Relaxed surfaces of BiRhS (P213)

Miller indices refer to the conventional cell with roughly a = 6.2 Å. A slab's termination, or an adsorbate's site, needn't be the most stable one. Unless it was free, the lattice is the bulk crystal's, which may come from another functional.

A (100) slab (8 Bi, 8 Rh and 8 S atoms), relaxed in r2SCAN+rVV10:
24
Lattice="6.157 0 0 0 6.157 0 0 0 25.2732" pbc="T T F"
Bi 2.2 2.16 7.183
S 0.725 5.299 7.446
Rh 6.042 3.202 8.017
Rh 2.819 6.017 8.385
S 3.763 3.771 8.648
Bi 5.316 0.77 8.767
Bi 0.792 3.921 10.34
S 2.33 0.825 10.361
Rh 3.201 2.978 10.956
Rh 0.097 0.193 11.225
S 5.41 2.387 11.821
Bi 3.845 5.418 11.868
Bi 2.312 2.34 13.405
S 0.747 5.466 13.452
Rh 6.06 3.272 14.049
Rh 2.956 6.056 14.317
Bi 5.365 0.842 14.934
S 3.827 3.903 14.913
Bi 0.841 3.848 16.506
S 2.394 0.693 16.625
Rh 3.338 2.938 16.888
Rh 0.115 0.123 17.256
S 5.432 2.221 17.828
Bi 3.957 5.239 18.09

A (210) slab (16 Bi, 16 Rh and 16 S atoms), relaxed in r2SCAN+rVV10:
48
Lattice="6.157 0 0 0 13.7675 0 0 0 25.3583" pbc="T T F"
Bi 4.237 1.723 7.999
Bi 5.279 5.116 8.116
S 3.644 11.946 8.088
S 5.266 8.708 8.302
Rh 3.179 9.728 8.483
Rh 5.577 13.035 8.529
S 1.147 0.72 8.553
S 2.738 3.959 8.834
Bi 2.169 7.253 8.82
Bi 0.708 10.706 8.892
Rh 0.293 2.879 9.088
Rh 3.062 13.629 9.674
Rh 5.9 7.024 9.936
S 3.711 6.575 10.895
S 5.343 3.161 11.027
Bi 3.875 9.942 10.985
Bi 5.334 13.341 11.105
Rh 3.166 4.198 11.155
Bi 2.274 1.722 11.521
Rh 0.159 10.898 11.526
S 2.344 12.018 11.541
Bi 0.718 5.199 11.605
S 0.701 8.545 11.691
Rh 2.923 8.064 12.639
Rh 6.001 1.573 12.72
S 3.78 1.092 13.667
Bi 3.797 4.438 13.753
Bi 5.352 7.915 13.838
S 5.422 11.387 13.818
Rh 3.238 12.506 13.833
Rh 0.087 5.439 14.203
S 2.264 6.476 14.331
Bi 2.255 10.064 14.253
Bi 0.797 13.463 14.373
S 0.632 3.062 14.464
Rh 2.822 2.614 15.422
Rh 6.14 9.776 15.684
Rh 3.372 6.758 16.27
Bi 5.247 2.384 16.539
S 5.817 5.678 16.524
Bi 3.786 12.699 16.466
S 4.225 8.917 16.806
Rh 2.498 10.369 16.829
Rh 0.101 13.677 16.875
S 2.187 0.929 17.056
Bi 2.201 4.521 17.243
S 0.565 11.459 17.27
Bi 1.158 7.915 17.359

A (211) slab (40 Bi, 40 Rh and 40 S atoms), relaxed in r2SCAN+rVV10 with the first 36 atoms held:
120
Lattice="10.6643 0 0 0 17.4147 0 0 0 27.028" pbc="T T F"
S 8.465 1.033 11.766
Bi 5.788 3.292 11.75
S 8.465 9.741 11.766
Bi 5.788 12 11.75
Rh 3.48 0.183 12.257
Rh 3.48 8.89 12.257
Rh 3.48 4.354 12.574
Rh 3.48 13.061 12.574
S 1.356 5.497 13.023
Bi 9.342 7.592 13.007
S 1.356 14.205 13.023
Bi 9.342 16.299 13.007
Rh 7.035 6.348 13.514
Rh 7.035 15.055 13.514
Bi 5.788 0 13.588
Bi 0.411 2.177 13.62
S 3.043 2.177 13.62
Rh 7.333 2.177 13.62
S 8.465 4.354 13.556
Bi 5.788 8.707 13.588
Bi 0.411 10.884 13.62
S 3.043 10.884 13.62
Rh 7.333 10.884 13.62
S 8.465 13.061 13.556
S 4.91 5.387 14.28
Bi 2.233 7.646 14.264
S 4.91 14.094 14.28
Bi 2.233 16.353 14.264
Rh 10.59 4.537 14.771
Rh 10.59 13.244 14.771
Rh 10.59 0 15.088
Rh 10.59 8.707 15.088
S 8.465 1.144 15.537
Bi 5.788 3.238 15.52
S 8.465 9.851 15.537
Bi 5.788 11.945 15.52
Rh 10.57 0.41 7.475
Bi 5.374 16.922 7.92
S 8.315 5.63 7.985
Bi 5.304 8.137 7.986
S 8.648 13.965 8.026
Rh 10.119 4.252 8.217
Bi 7.332 2.176 8.326
Bi 2.273 8.727 8.382
Rh 10.576 12.778 8.415
S 4.813 4.303 8.542
Bi 7.298 10.852 8.45
S 4.892 13.056 8.52
Bi 2.283 17.373 8.509
Rh 3.456 6.231 8.598
S 10.024 10.588 8.617
Rh 3.506 14.949 8.6
Rh 4.093 2.052 8.748
S 10.236 2.124 8.715
Rh 4.089 10.795 8.758
S 1.31 5.343 9.156
Bi 9.278 16.277 9.204
Bi 9.238 7.721 9.262
S 1.443 14.188 9.306
Rh 6.966 4.545 9.702
Rh 7.012 13.231 9.696
Rh 6.992 0.064 10.064
Rh 6.941 8.764 10.134
Bi 2.269 11.914 10.45
Bi 2.278 3.238 10.461
S 4.924 1.103 10.613
S 4.881 9.83 10.62
S 1.404 8.692 10.94
Rh 10.614 1.943 11.008
Bi 9.341 4.34 10.969
Rh 10.566 10.633 10.975
Bi 9.359 13.035 10.974
S 1.387 17.399 11.031
Rh 0.226 6.531 11.068
Bi 3.982 6.525 11.127
S 6.593 6.511 11.117
Rh 0.249 15.261 11.113
S 6.627 15.254 11.081
Bi 4.033 15.224 11.154
Rh 3.497 1.95 16.015
Bi 2.233 4.297 16.011
Bi 7.537 6.56 16.133
S 4.895 8.697 16.114
Rh 3.455 10.699 16.088
Bi 7.527 15.307 16.149
S 10.162 15.32 16.134
S 4.925 17.411 16.118
S 10.169 6.602 16.152
Bi 2.194 13.098 16.22
Rh 3.774 15.264 16.193
Rh 3.781 6.537 16.257
S 1.389 0.929 16.732
S 1.318 9.645 16.719
Bi 9.329 12.018 16.737
Bi 9.335 3.329 16.765
Rh 7.129 8.882 17.343
Rh 7.066 0.259 17.36
Rh 7.025 4.338 17.592
Rh 7.064 13.064 17.596
S 4.997 14.236 18.047
S 4.988 5.552 18.083
Bi 2.323 7.684 18.248
Bi 2.235 16.265 18.176
Rh 0.582 2.395 18.288
Rh 0.358 10.837 18.326
Rh 10.647 6.148 18.374
Rh 10.445 15.196 18.358
Rh 2.689 4.879 18.496
S 6.495 2.252 18.593
S 6.533 10.904 18.57
Bi 3.79 2.253 18.674
Bi 3.906 10.964 18.653
S 1.086 13.093 18.653
Bi 9.481 0.275 18.857
Bi 9.473 8.7 18.862
S 8.38 5.532 19.234
S 8.297 14.379 19.201
Bi 6.308 16.118 19.404
Bi 6.482 7.409 19.457
S 0.785 4.304 19.566

A (211) slab (40 Bi, 40 Rh and 40 S atoms), relaxed in r2SCAN+rVV10 with the first 36 atoms held:
120
Lattice="10.6643 0 0 0 17.4147 0 0 0 27.028" pbc="T T F"
S 8.465 1.033 11.766
Bi 5.788 3.292 11.75
S 8.465 9.741 11.766
Bi 5.788 12 11.75
Rh 3.48 0.183 12.257
Rh 3.48 8.89 12.257
Rh 3.48 4.354 12.574
Rh 3.48 13.061 12.574
S 1.356 5.497 13.023
Bi 9.342 7.592 13.007
S 1.356 14.205 13.023
Bi 9.342 16.299 13.007
Rh 7.035 6.348 13.514
Rh 7.035 15.055 13.514
Bi 5.788 0 13.588
Bi 0.411 2.177 13.62
S 3.043 2.177 13.62
Rh 7.333 2.177 13.62
S 8.465 4.354 13.556
Bi 5.788 8.707 13.588
Bi 0.411 10.884 13.62
S 3.043 10.884 13.62
Rh 7.333 10.884 13.62
S 8.465 13.061 13.556
S 4.91 5.387 14.28
Bi 2.233 7.646 14.264
S 4.91 14.094 14.28
Bi 2.233 16.353 14.264
Rh 10.59 4.537 14.771
Rh 10.59 13.244 14.771
Rh 10.59 0 15.088
Rh 10.59 8.707 15.088
S 8.465 1.144 15.537
Bi 5.788 3.238 15.52
S 8.465 9.851 15.537
Bi 5.788 11.945 15.52
Rh 10.582 0.425 7.476
Bi 5.399 16.909 7.922
S 8.356 5.563 8
Bi 5.311 8.163 7.988
S 8.644 13.967 8.034
Rh 10.232 4.282 8.194
Bi 7.237 2.168 8.363
Bi 2.275 8.738 8.384
Bi 7.307 10.845 8.445
Rh 10.58 12.788 8.407
S 4.825 4.322 8.538
S 4.886 13.059 8.514
Bi 2.298 17.39 8.503
Rh 3.463 6.243 8.599
S 10.038 10.598 8.611
Rh 3.502 14.951 8.599
Rh 4.135 2.052 8.746
S 10.253 2.156 8.69
Rh 4.103 10.794 8.763
S 1.348 5.379 9.191
Bi 9.251 7.714 9.236
Bi 9.287 16.291 9.196
S 1.44 14.197 9.308
Rh 6.963 4.552 9.704
Rh 7.008 13.228 9.694
Rh 6.996 0.044 10.087
Rh 6.954 8.755 10.137
Bi 2.27 11.915 10.448
Bi 2.291 3.228 10.456
S 4.938 1.094 10.622
S 4.889 9.825 10.626
S 1.403 8.696 10.942
Rh 10.606 1.953 10.997
Bi 9.341 4.346 10.967
Rh 10.567 10.635 10.974
Bi 9.36 13.04 10.973
S 1.386 17.407 11.022
Rh 0.231 6.539 11.07
Bi 3.987 6.525 11.133
S 6.596 6.517 11.117
S 6.629 15.24 11.087
Rh 0.249 15.265 11.109
Bi 4.032 15.224 11.153
Rh 3.497 1.949 16.011
Bi 2.234 4.298 16.02
Bi 7.534 6.563 16.133
S 4.896 8.697 16.111
Rh 3.455 10.695 16.085
Bi 7.525 15.308 16.15
S 10.161 15.32 16.134
S 4.925 17.411 16.118
S 10.168 6.603 16.155
Bi 2.196 13.095 16.223
Rh 3.776 15.265 16.193
Rh 3.783 6.542 16.252
S 1.391 0.929 16.735
S 1.318 9.642 16.719
Bi 9.326 12.02 16.737
Bi 9.334 3.332 16.764
Rh 7.128 8.886 17.341
Rh 7.065 0.264 17.359
Rh 7.027 4.34 17.597
Rh 7.06 13.065 17.597
S 5 14.245 18.047
S 4.986 5.556 18.091
Bi 2.328 7.678 18.247
Bi 2.234 16.266 18.176
Rh 0.578 2.4 18.289
Rh 0.365 10.846 18.32
Rh 10.632 6.158 18.38
Rh 10.442 15.198 18.359
Rh 2.688 4.867 18.51
S 6.493 2.254 18.589
S 6.531 10.903 18.572
Bi 3.785 2.251 18.672
Bi 3.904 10.914 18.657
S 1.075 13.104 18.655
Bi 9.48 0.282 18.851
Bi 9.476 8.711 18.862
S 8.372 5.539 19.229
S 8.293 14.381 19.204
Bi 6.306 16.122 19.403
Bi 6.474 7.418 19.455
S 0.773 4.307 19.566

A (110) slab (12 Bi, 12 Rh and 12 S atoms), relaxed in r2SCAN+rVV10:
36
Lattice="6.157 0 0 0 8.7073 0 0 0 27.6315" pbc="T T F"
S 3.197 8.658 7.446
Bi 0.617 7.755 8.168
Rh 3.368 6.625 8.347
S 5.286 5.437 8.487
Rh 2.906 1.858 8.59
Bi 5.587 2.187 9.105
Bi 2.305 4.349 9.402
Rh 6.022 4.543 10.533
S 2.413 1.068 10.61
Rh 0.247 0.051 10.676
Bi 3.977 7.664 10.653
S 3.833 4.328 11.576
S 0.786 6.549 11.672
Rh 3.25 2.187 12.559
S 5.483 1.154 12.711
Bi 0.817 3.299 12.69
Rh 2.986 6.335 12.733
Bi 2.341 0.005 13.816
Bi 5.42 6.526 13.815
Rh 6.065 0.195 14.898
Bi 3.895 3.232 14.942
S 2.405 5.377 14.921
Rh 0.171 4.344 15.072
S 3.864 8.689 15.96
S 0.755 2.202 16.056
S 5.491 5.463 17.021
Rh 3.326 6.48 16.955
Bi 0.898 7.574 16.979
Rh 2.944 1.988 17.099
Bi 5.383 2.182 18.23
Bi 2.508 4.344 18.527
Rh 5.985 4.673 19.042
S 2.207 1.094 19.145
Rh 0.289 8.612 19.285
Bi 3.696 7.483 19.463
S 0.118 6.58 20.185

A (320) slab (24 Bi, 24 Rh and 24 S atoms), relaxed in r2SCAN+rVV10:
72
Lattice="6.157 0 0 0 22.1994 0 0 0 24.2573" pbc="T T F"
S 0.812 5.724 7.234
S 5.348 0.63 7.332
Rh 3.283 1.653 7.397
Bi 0.835 2.877 7.633
Bi 4.022 15.91 7.71
Bi 2.236 21.494 7.923
S 1.348 14.711 8.098
Bi 5.07 19.149 8.232
S 3.687 12.473 8.348
Rh 2.75 5.664 8.444
Rh 5.564 13.758 8.638
S 2.211 17.874 8.593
Rh 0.233 16.527 8.946
S 5.275 9.324 9.019
Rh 3.214 10.373 9.064
Rh 6.066 21.498 9.218
Bi 5.304 5.747 9.31
Bi 0.698 11.411 9.328
Bi 2.182 7.958 9.658
Bi 3.933 2.324 9.793
Rh 3.058 14.252 9.768
S 3.764 21.212 10.112
Rh 0.194 3.386 10.231
S 2.346 4.394 10.238
Rh 3.314 18.833 10.555
S 0.784 1.066 10.693
S 5.465 17.77 10.712
Rh 5.948 7.9 10.871
Bi 0.886 19.887 11.096
Bi 5.356 14.3 11.165
Bi 2.351 16.384 11.344
Bi 3.855 10.871 11.565
Rh 2.994 0.66 11.659
S 3.73 7.498 11.812
S 2.339 12.995 11.816
Rh 0.144 11.918 11.914
Rh 3.223 5.158 12.343
S 5.418 4.082 12.441
S 0.652 9.578 12.445
Rh 6.073 16.417 12.598
Bi 0.777 6.205 12.692
Bi 5.43 0.692 12.913
Bi 2.278 2.776 13.092
Bi 3.965 19.389 13.162
Rh 2.87 9.177 13.387
S 2.387 21.505 13.546
S 3.862 16.011 13.564
Rh 0.236 20.443 13.702
S 5.424 12.683 14.019
Rh 3.273 13.69 14.027
S 0.686 18.064 14.145
Rh 6.136 2.824 14.489
Bi 0.854 14.752 14.464
Bi 5.261 9.118 14.599
Bi 3.777 5.666 14.929
Bi 2.225 11.33 14.948
Rh 2.988 17.778 15.039
Rh 0.136 6.703 15.194
S 2.196 7.752 15.239
Rh 3.312 0.55 15.311
Rh 2.485 3.318 15.619
S 5.29 21.402 15.664
Rh 5.828 11.412 15.813
S 0.608 4.603 15.909
Bi 1.991 20.127 16.026
S 4.426 2.366 16.159
Bi 5.314 17.782 16.334
Bi 0.944 1.167 16.548
Bi 3.913 14.199 16.624
Rh 0.205 15.424 16.86
S 2.27 16.446 16.925
S 3.891 11.353 17.023

A (211) slab (20 Bi, 20 Rh and 20 S atoms), relaxed in r2SCAN+rVV10 with the first 24 atoms held:
60
Lattice="8.7073 0 0 0 10.6643 0 0 0 27.4609" pbc="T T F"
Bi 1.061 5.788 11.433
S 3.321 8.465 11.45
Rh 4.171 3.48 11.94
Rh 0 3.48 12.257
S 7.564 1.356 12.706
Bi 5.469 9.342 12.69
Rh 6.713 7.035 13.197
S 0 8.465 13.239
Bi 2.177 0.411 13.303
S 2.177 3.043 13.303
Bi 4.354 5.788 13.271
Rh 2.177 7.333 13.303
Bi 5.415 2.233 13.947
S 7.674 4.91 13.963
Rh 8.524 10.59 14.454
Rh 4.354 10.59 14.771
Bi 1.116 5.788 15.204
S 3.21 8.465 15.22
Rh 2.36 3.48 15.711
Bi 0 2.233 15.785
Rh 6.531 3.779 15.816
S 4.354 4.91 15.753
Bi 6.531 7.521 15.816
S 6.531 10.152 15.816
S 7.813 8.676 7.776
Bi 4.286 2.53 8.144
S 8.65 4.911 8.124
Rh 0.212 10.659 8.13
Bi 2.272 7.274 8.235
Rh 6.814 3.467 8.317
S 2.368 10.007 8.296
Rh 2.144 4.096 8.534
Bi 5.424 9.297 8.877
S 7.473 1.482 9.004
Rh 8.564 7.026 9.37
Rh 4.328 7.073 9.947
Bi 1.102 2.248 10.133
S 3.267 4.908 10.287
S 4.324 1.406 10.612
S 6.551 6.618 10.748
Bi 8.695 9.37 10.656
Rh 2.411 10.553 10.653
Rh 6.454 0.255 10.773
Bi 6.529 4.027 10.848
Bi 1.017 9.347 16.406
S 3.3 1.307 16.456
Rh 4.201 7.091 16.968
Rh 0.018 7.053 17.261
S 7.472 5.055 17.782
Bi 5.357 2.315 17.892
Rh 7.191 0.093 18.048
Rh 1.469 0.829 18.001
Rh 8.02 2.832 18.217
Bi 1.999 3.576 18.41
S 2.183 6.936 18.37
Bi 5.021 9.024 18.759
S 7.915 8.594 18.95
Bi 5.254 5.823 19.059
S 8.506 1.126 19.614
Bi 1.834 9.355 19.655

A (310) slab (24 Bi, 24 Rh and 24 S atoms), relaxed in r2SCAN+rVV10:
72
Lattice="6.157 0 0 0 19.4702 0 0 0 26.1664" pbc="T T F"
Bi 4.171 0.779 7.305
Bi 5.743 4.322 7.645
S 0.971 18.936 7.965
S 2.639 2.769 8.106
Rh 0.302 1.835 8.293
S 5.186 7.917 8.368
Bi 2.132 6.348 8.471
S 3.64 11.161 8.549
Rh 3.117 8.926 8.662
Bi 3.973 14.659 8.828
Rh 3.04 18.285 8.794
S 1.275 13.436 9.012
Bi 0.623 9.848 9.217
Rh 5.519 12.344 9.22
Rh 5.895 6.041 9.727
Bi 5.495 17.853 9.714
Rh 0.175 15.143 10.096
S 2.363 16.394 10.17
S 5.365 1.979 10.257
Rh 2.991 12.496 10.396
Rh 3.179 2.982 10.47
S 3.653 5.382 10.485
Bi 2.285 0.493 10.664
Bi 0.736 3.953 11.076
Bi 3.814 8.725 11.15
S 0.637 7.269 11.638
Rh 6.016 0.093 11.743
Rh 0.084 9.634 11.837
Bi 5.262 12.115 11.791
S 2.276 10.699 12.007
S 5.324 15.628 12.16
Rh 2.871 6.609 12.475
Bi 2.231 14.098 12.509
Rh 3.178 16.598 12.461
S 3.808 18.978 12.586
Bi 3.84 2.952 13.04
Bi 0.761 17.492 13.126
S 0.729 1.466 13.58
Rh 0.099 3.846 13.705
Bi 5.31 6.345 13.657
Rh 5.95 13.834 13.691
S 2.246 4.815 14.007
S 5.355 9.745 14.159
Rh 3.162 10.809 14.33
Rh 2.938 0.88 14.424
Bi 2.184 8.329 14.375
S 3.716 13.175 14.528
Bi 0.735 11.718 15.016
Bi 3.815 16.491 15.091
Bi 5.364 0.48 15.503
S 0.574 15.062 15.681
Rh 0.101 17.462 15.696
Rh 6.07 7.948 15.77
S 2.286 18.464 15.909
S 5.442 4.05 15.997
Rh 3.253 5.301 16.071
Rh 2.816 14.402 16.44
Bi 2.417 2.591 16.452
Rh 2.44 8.1 16.946
Bi 3.702 10.596 16.95
S 4.353 7.008 17.154
Bi 0.895 5.785 17.338
Rh 6.118 2.159 17.372
Rh 0.039 11.517 17.504
S 0.561 9.282 17.617
Bi 5.21 14.096 17.695
S 2.108 12.526 17.798
Rh 3.381 18.609 17.873
S 5.717 17.675 18.061
S 4.049 1.508 18.202
Bi 2.665 16.122 18.521
Bi 1.092 0.195 18.862

A (201) slab (16 Bi, 16 Rh and 16 S atoms), relaxed in r2SCAN+rVV10:
48
Lattice="6.157 0 0 0 13.7675 0 0 0 24.8905" pbc="T T F"
S 3.25 1.733 7.395
S 2.246 11.884 7.487
Rh 2.974 3.919 7.942
Bi 2.271 6.541 7.891
Bi 3.89 9.849 7.973
Rh 0.172 11.072 8.202
Bi 0.681 1.171 8.331
Bi 5.593 4.495 8.402
Rh 3.294 13.701 8.825
Rh 6.047 7.131 9.029
S 5.382 12.733 9.395
S 0.771 9.275 9.477
S 3.813 7.205 9.962
S 2.424 3.76 10.086
Rh 0.222 2.831 10.433
Rh 2.96 9.438 10.46
Bi 3.958 1.694 10.717
Bi 2.33 12.03 10.713
Bi 0.794 6.544 11.425
Bi 5.36 10.006 11.464
Rh 3.206 5.434 11.563
Rh 6.061 12.577 11.714
S 5.411 4.523 12.022
S 0.78 1.069 12.086
S 3.858 12.698 12.804
S 2.332 9.244 12.868
Rh 2.982 1.191 13.176
Rh 0.128 8.333 13.328
Bi 2.282 3.761 13.426
Bi 3.872 7.223 13.465
Bi 5.409 1.738 14.177
Bi 0.879 12.074 14.174
Rh 6.039 4.33 14.431
Rh 3.301 10.936 14.457
S 5.503 10.007 14.805
S 0.735 6.563 14.929
S 3.85 4.493 15.413
S 2.303 1.034 15.495
Rh 2.968 6.636 15.862
Rh 0.215 0.066 16.066
Bi 2.514 9.272 16.489
Bi 3.759 12.596 16.56
Rh 3.25 2.695 16.688
Bi 0.812 3.919 16.917
Rh 6.052 9.849 16.948
Bi 5.349 7.227 17
S 5.325 1.883 17.403
S 0.171 12.034 17.495

A (311) slab (24 Bi, 24 Rh and 24 S atoms), relaxed in r2SCAN+rVV10 with the first 28 atoms held:
72
Lattice="8.7073 0 0 4.3537 14.4395 0 0 0 25.1515" pbc="T T F"
S 2.177 1.902 10.496
Bi 4.354 4.611 10.943
Bi 5.415 0.993 10.989
Bi 5.469 8.212 10.989
Rh 6.713 5.852 11.087
Rh 4.171 13.072 11.087
Rh 2.177 6.128 11.243
S 8.707 7.253 11.377
Rh 8.707 13.017 11.399
S 7.674 3.627 11.471
S 7.564 10.846 11.471
Bi 10.884 9.812 11.894
S 10.884 12.404 12.352
Bi 8.707 0.673 12.799
Bi 9.823 4.274 12.846
Bi 5.415 11.494 12.846
Rh 2.36 1.914 12.943
Rh 8.524 9.134 12.943
Rh 6.531 2.19 13.099
S 4.354 3.315 13.233
S 3.21 6.908 13.328
Rh 4.354 9.078 13.255
S 7.674 14.128 13.328
Bi 6.531 5.874 13.751
S 6.531 8.466 14.209
Bi 5.469 0.336 14.702
Bi 9.769 7.556 14.702
Bi 8.707 11.174 14.656
Bi 0.412 1.19 7.149
Bi 4.294 12.535 7.109
Bi 5.97 8.513 7.163
Rh 6.764 13.762 7.545
Rh 8.049 6.587 7.583
S 4.333 0.648 7.669
S 3.309 4.318 7.793
S 7.535 11.612 7.815
Rh 10.951 14.33 7.792
Bi 6.551 3.094 7.955
Rh 4.476 6.388 8.037
S 6.461 5.817 8.797
Bi 9.763 4.901 9.015
Bi 8.734 8.623 9.082
Bi 9.794 12.165 9.063
Rh 4.188 2.545 9.203
Rh 11.143 9.794 9.273
Rh 6.53 10.07 9.37
S 4.349 11.197 9.455
Rh 8.652 2.452 9.576
S 3.32 7.589 9.606
S 7.606 0.331 9.745
Bi 6.537 13.784 10.113
Rh 4.132 5.274 14.799
Rh 11.073 12.371 14.863
Rh 6.554 12.675 15.022
S 4.39 13.734 15.13
S 7.567 3.046 15.219
Rh 8.71 5.144 15.164
S 3.47 10.19 15.177
Bi 2.161 1.993 15.659
S 2.157 4.576 15.999
Rh 8.354 1.223 16.333
Rh 6.756 8.257 16.432
Rh 10.943 8.957 16.547
Bi 5.435 3.861 16.598
Bi 5.618 10.738 16.705
Bi 4.272 7.205 16.768
Rh 4.425 1.248 16.905
S 8.692 9.705 16.936
S 7.467 6.025 16.978
S 7.854 13.541 16.98
Bi 10.301 12.466 17.421
S 6.57 0.629 17.714

A (111) slab (24 Bi, 24 Rh and 24 S atoms), relaxed in r2SCAN+rVV10 with the first 30 atoms held:
72
Lattice="8.7073 0 0 0 15.0816 0 0 0 25.1243" pbc="T T F"
S 1.033 3.11 10.785
S 6.531 5.091 10.785
S 1.144 6.88 10.785
S 5.387 10.651 10.785
S 2.177 12.632 10.785
S 5.497 14.421 10.785
Bi 2.177 0.031 11.662
Bi 7.592 1.87 11.662
Bi 3.292 5.64 11.662
Bi 6.531 7.572 11.662
Bi 3.238 9.41 11.662
Bi 7.646 13.181 11.662
S 4.354 2.514 12.472
S 0 10.054 12.472
Rh 4.537 0.106 12.909
Rh 2.177 3.559 12.909
Rh 6.348 3.876 12.909
Rh 0.183 7.646 12.909
Rh 6.531 11.1 12.909
Rh 1.994 11.417 12.909
Rh 0 0 13.208
Rh 4.354 7.541 13.208
Bi 0 5.027 13.395
Bi 4.354 12.568 13.395
S 6.531 0.064 14.34
S 1.144 1.853 14.34
S 5.387 5.624 14.34
S 2.177 7.605 14.34
S 5.497 9.394 14.34
S 1.033 13.164 14.34
S 1.508 2.534 7.407
S 5.791 10.133 7.374
S 1.492 12.552 7.367
Bi 7.674 3.112 8.023
Bi 2.172 5.024 8.041
Bi 6.52 12.639 7.984
Bi 3.311 14.447 7.99
Bi 6.868 6.445 8.201
Bi 3.259 10.737 8.264
S 4.192 7.507 8.915
S 8.663 15.038 8.953
Rh 6.177 8.86 9.333
Rh 6.655 1.018 9.42
Rh 1.949 1.272 9.355
Rh 4.558 5.209 9.38
Rh 2.159 8.538 9.436
Rh 0.181 12.636 9.358
Bi 4.371 2.492 9.699
Rh 0.028 5.032 9.713
Bi 8.607 9.994 9.71
Rh 4.391 12.63 9.745
Bi 3.262 0.55 15.233
Bi 6.547 2.583 15.218
Bi 7.649 8.174 15.243
Bi 2.262 10.099 15.198
Bi 3.215 4.339 15.345
Bi 7.51 11.941 15.27
Rh 0.27 2.629 16.219
S 8.706 5.025 16.166
Rh 6.487 6.049 16.215
Rh 4.642 10.162 16.239
S 4.382 12.607 16.173
Rh 1.992 6.527 16.313
Rh 2.077 13.489 16.335
Rh 6.332 14.096 16.35
Rh 4.424 2.345 16.705
Rh 0.19 10.073 16.808
Bi 4.429 7.585 17.081
Bi 0.005 0.107 17.16
S 0.869 8.076 17.588
S 0.973 11.985 17.6
S 5.441 0.646 17.697

A (301) slab (24 Bi, 24 Rh and 24 S atoms), relaxed in r2SCAN+rVV10:
72
Lattice="6.157 0 0 0 19.4702 0 0 0 26.0927" pbc="T T F"
Bi 0.034 5.718 7.588
S 1.917 18.337 7.569
S 1.042 10.01 7.772
Bi 0.669 2.118 7.964
Bi 3.775 16.424 8.004
Rh 5.721 8.281 8.072
Rh 2.975 0.79 8.518
Bi 2.428 13.012 8.546
S 3.605 8.034 8.653
Rh 6.107 17.64 8.716
Rh 3.033 10.335 8.939
S 5.241 0.243 9.019
S 2.168 4.996 9.206
Bi 5.52 11.098 9.605
Rh 0.05 13.69 9.65
Rh 0.013 4.059 9.775
S 0.876 15.817 9.778
Bi 3.733 2.946 9.92
Bi 0.711 7.803 10.332
Rh 3.106 6.729 10.542
S 3.93 13.988 10.518
Rh 3.075 16.258 10.608
Bi 2.237 18.85 10.568
S 5.295 5.888 11.169
S 2.458 10.661 11.15
Rh 6.007 0.214 11.429
S 0.641 2.501 11.537
Bi 5.428 17.063 11.526
Rh 0.171 9.842 11.863
Bi 0.904 13.614 12.125
Bi 3.902 8.708 12.177
S 3.815 0.491 12.394
Rh 3.305 12.545 12.406
Rh 2.851 2.76 12.528
Bi 2.195 5.334 12.625
S 2.417 16.486 13.027
S 5.496 11.746 13.065
Bi 5.274 3.427 13.468
Rh 5.93 6.002 13.565
S 0.737 8.27 13.699
Rh 0.227 15.687 13.687
Bi 0.824 0.054 13.916
Bi 3.982 14.618 13.967
Rh 3.249 18.389 14.229
S 3.72 6.26 14.556
Bi 2.35 11.169 14.567
Rh 2.929 8.548 14.663
S 2.217 2.874 14.924
S 5.536 17.571 14.942
Bi 5.316 9.382 15.525
Rh 6.154 11.974 15.484
Rh 0.028 2.033 15.551
S 0.851 14.243 15.575
Bi 3.789 0.959 15.761
Bi 0.654 5.815 16.173
Rh 3.091 4.703 16.318
S 3.955 12.415 16.315
Rh 3.129 14.541 16.443
Bi 2.441 17.134 16.488
S 5.247 3.765 16.887
S 2.162 8.518 17.074
Rh 6.112 17.897 17.153
S 0.526 0.727 17.44
Rh 3.028 10.592 17.377
Bi 5.506 15.22 17.547
Rh 6.054 7.972 17.574
Rh 2.643 0.481 18.021
Bi 3.747 6.644 18.128
Bi 0.696 11.807 18.089
S 4.121 18.222 18.321
Bi 3.112 3.043 18.505
S 4.995 9.894 18.524

A (302) slab (24 Bi, 24 Rh and 24 S atoms), relaxed in r2SCAN+rVV10 with the first 31 atoms held:
72
Lattice="6.157 0 0 0 22.1994 0 0 0 26.4731" pbc="T T F"
Rh 6.028 19.817 11.304
Rh 2.949 8.359 11.376
Rh 3.208 4.233 12.014
Bi 0.789 5.363 11.975
Bi 2.29 10.881 11.954
S 2.348 16.382 11.991
S 0.731 21.997 12.034
S 5.426 3.256 12.396
Bi 5.368 8.757 12.434
Bi 3.867 14.275 12.412
Rh 0.129 15.405 12.373
S 3.809 19.841 12.353
Rh 6.028 11.279 13.012
Rh 2.949 22.02 13.083
Bi 2.29 2.343 13.661
S 2.348 7.844 13.699
S 0.731 13.459 13.742
Rh 3.208 17.894 13.722
Bi 0.789 19.024 13.683
Bi 5.368 0.219 14.141
Bi 3.867 5.737 14.12
Rh 0.129 6.866 14.081
S 3.809 11.302 14.061
S 5.426 16.917 14.104
Rh 6.028 2.741 14.719
Rh 2.949 13.482 14.791
S 0.731 4.92 15.45
Rh 3.208 9.356 15.43
Bi 0.789 10.486 15.39
Bi 2.29 16.004 15.369
S 2.348 21.505 15.406
S 3.154 1.001 7.397
Rh 2.864 3.113 8.232
Bi 0.605 0.308 8.326
Bi 2.195 5.685 8.44
Rh 3.352 21.406 8.719
Bi 5.517 3.641 8.773
S 3.141 14.675 9.106
S 5.284 20.28 9.107
Rh 6.014 6.163 9.712
Rh 2.871 16.774 9.862
Bi 0.556 13.943 10.064
Bi 2.292 19.387 10.215
S 2.365 2.745 10.346
S 0.803 8.211 10.386
Rh 3.321 12.832 10.371
Bi 5.533 17.208 10.42
Rh 0.2 1.763 10.605
S 3.777 6.213 10.562
Bi 3.933 0.675 10.772
S 5.292 11.726 10.778
S 3.796 2.795 15.788
S 5.424 8.36 15.758
Rh 0.158 20.502 15.793
Bi 5.357 13.919 15.914
Bi 3.724 19.256 16.05
Rh 5.988 16.517 16.24
Rh 2.923 4.946 16.488
Rh 3.319 0.918 16.989
S 2.2 12.995 17.017
S 0.175 18.569 17.033
Bi 0.8 1.867 17.059
Bi 2.442 7.547 17.378
Rh 0.223 11.9 17.443
S 5.357 22.013 17.406
Bi 5.331 5.374 17.543
Bi 3.624 10.793 17.742
Rh 5.947 7.971 17.902
S 2.334 4.329 18.724
S 0.068 10.046 18.687
Rh 0.205 3.487 18.998
Bi 3.964 2.301 19.234
